Relaxed crystal structures

Bi3O4F (P2/c), relaxed in r2SCAN:
{"group": "P2/c", "cell": {"a": 9.195, "b": 5.623, "c": 5.659, "beta": 98.46}, "sites": [["Bi", "2e", 0, 0.2004, 0.25], ["Bi", "4g", 0.3105, 0.2905, 0.8671], ["O", "4g", 0.1306, 0.082, 0.949], ["O", "4g", 0.2134, 0.4336, 0.534], ["F", "2f", 0.5, 0.3896, 0.25]]}

ThOF2 (P-3c1), relaxed in r2SCAN:
{"group": "P-3c1", "cell": {"a": 6.914, "c": 7.531}, "sites": [["Th", "6f", 0.666, 0, 0.25], ["F", "12g", 0.3434, 0.0187, 0.0754], ["O", "4d", "1/3", "2/3", 0.2302], ["O", "2a", 0, 0, 0.25]]}

BiThO3F (P4/nmm), relaxed in r2SCAN:
{"group": "P4/nmm", "origin": 2, "cell": {"a": 3.927, "c": 11.509}, "sites": [["Th", "2c", 0.25, 0.25, 0.1224], ["Bi", "2c", 0.25, 0.25, 0.6498], ["O", "2a", 0.75, 0.25, 0], ["O", "4f", 0.75, 0.25, 0.2435], ["F", "2c", 0.25, 0.25, 0.4336]]}

ThOF2 (P21/m), relaxed in r2SCAN:
{"group": "P2_1/m", "cell": {"a": 6.106, "b": 3.808, "c": 6.325, "beta": 121.59}, "sites": [["Th", "2e", 0.3642, 0.25, 0.6572], ["O", "2e", 0.4144, 0.25, 0.326], ["F", "2e", 0.6811, 0.25, 0.0932], ["F", "2e", 0.9327, 0.25, 0.5937]]}

BiThOF5 (P21/m), relaxed in r2SCAN:
{"group": "P2_1/m", "cell": {"a": 6.357, "b": 3.815, "c": 10.832, "beta": 92.87}, "sites": [["Bi", "2e", 0.0062, 0.25, 0.1353], ["Th", "2e", 0.4943, 0.25, 0.672], ["O", "2e", 0.8746, 0.25, 0.9481], ["F", "2e", 0.375, 0.25, 0.458], ["F", "2e", 0.3945, 0.25, 0.2057], ["F", "2e", 0.7266, 0.25, 0.3539], ["F", "2e", 0.8403, 0.25, 0.6912], ["F", "2e", 0.2763, 0.25, 0.8312]]}

Th2O3F2 (Cmmm), relaxed in r2SCAN:
{"group": "Cmmm", "cell": {"a": 10.453, "b": 10.65, "c": 3.867}, "sites": [["Th", "4g", 0.1895, 0, 0], ["Th", "4j", 0, 0.2482, 0.5], ["O", "4i", 0, 0.1285, 0], ["O", "8q", 0.1747, 0.1268, 0.5], ["F", "8p", 0.1192, 0.3639, 0]]}

YBiF6 (P-6), relaxed in r2SCAN:
{"group": "P-6", "cell": {"a": 5.995, "c": 3.659}, "sites": [["Bi", "1f", "2/3", "1/3", 0.5], ["Y", "1c", "1/3", "2/3", 0], ["F", "3j", 0.4013, 0.326, 0], ["F", "3k", 0.59, 0.6852, 0.5]]}

ThOF2 (P63/m), relaxed in r2SCAN:
{"group": "P6_3/m", "cell": {"a": 10.649, "c": 3.782}, "sites": [["Th", "6h", 0.3159, -0.0172, 0.25], ["O", "6h", 0.3982, 0.2309, 0.25], ["F", "6h", 0.0633, 0.848, 0.25], ["F", "6h", 0.5046, 0.9159, 0.25]]}

ThOF2 (Pm), relaxed in r2SCAN:
{"group": "Pm", "cell": {"a": 6.176, "b": 3.787, "c": 6.21, "beta": 121.26}, "sites": [["Th", "1a", 0.328, 0, 0.655], ["Th", "1b", 0.6765, 0.5, 0.3701], ["O", "1a", 0.4538, 0, 0.374], ["F", "1a", 0.6905, 0, 0.1112], ["F", "1a", 0.9402, 0, 0.6517], ["F", "1b", 0.6246, 0.5, 0.7327], ["F", "1b", 0.3473, 0.5, 0.9478], ["O", "1b", 0.0912, 0.5, 0.4555]]}

LuBiF6 (Pmn21), relaxed in r2SCAN:
{"group": "Pmn2_1", "cell": {"a": 6.837, "b": 6.272, "c": 4.831}, "sites": [["Bi", "2a", 0, 0.1199, 0.047], ["Lu", "2a", 0, 0.604, 0.483], ["F", "2a", 0, 0.2782, 0.6305], ["F", "2a", 0, 0.7974, 0.8589], ["F", "4b", 0.1864, 0.8849, 0.3646], ["F", "4b", 0.1917, 0.438, 0.1704]]}

LuBiF6 (P21/m), relaxed in r2SCAN:
{"group": "P2_1/m", "cell": {"a": 6.302, "b": 6.854, "c": 4.763, "beta": 91.22}, "sites": [["Bi", "2e", 0.3562, 0.25, 0.037], ["Lu", "2e", 0.8665, 0.25, 0.4631], ["F", "2e", 0.5478, 0.25, 0.6289], ["F", "2e", 0.0263, 0.25, 0.872], ["F", "4f", 0.1479, 0.0626, 0.3575], ["F", "4f", 0.6821, 0.0608, 0.156]]}
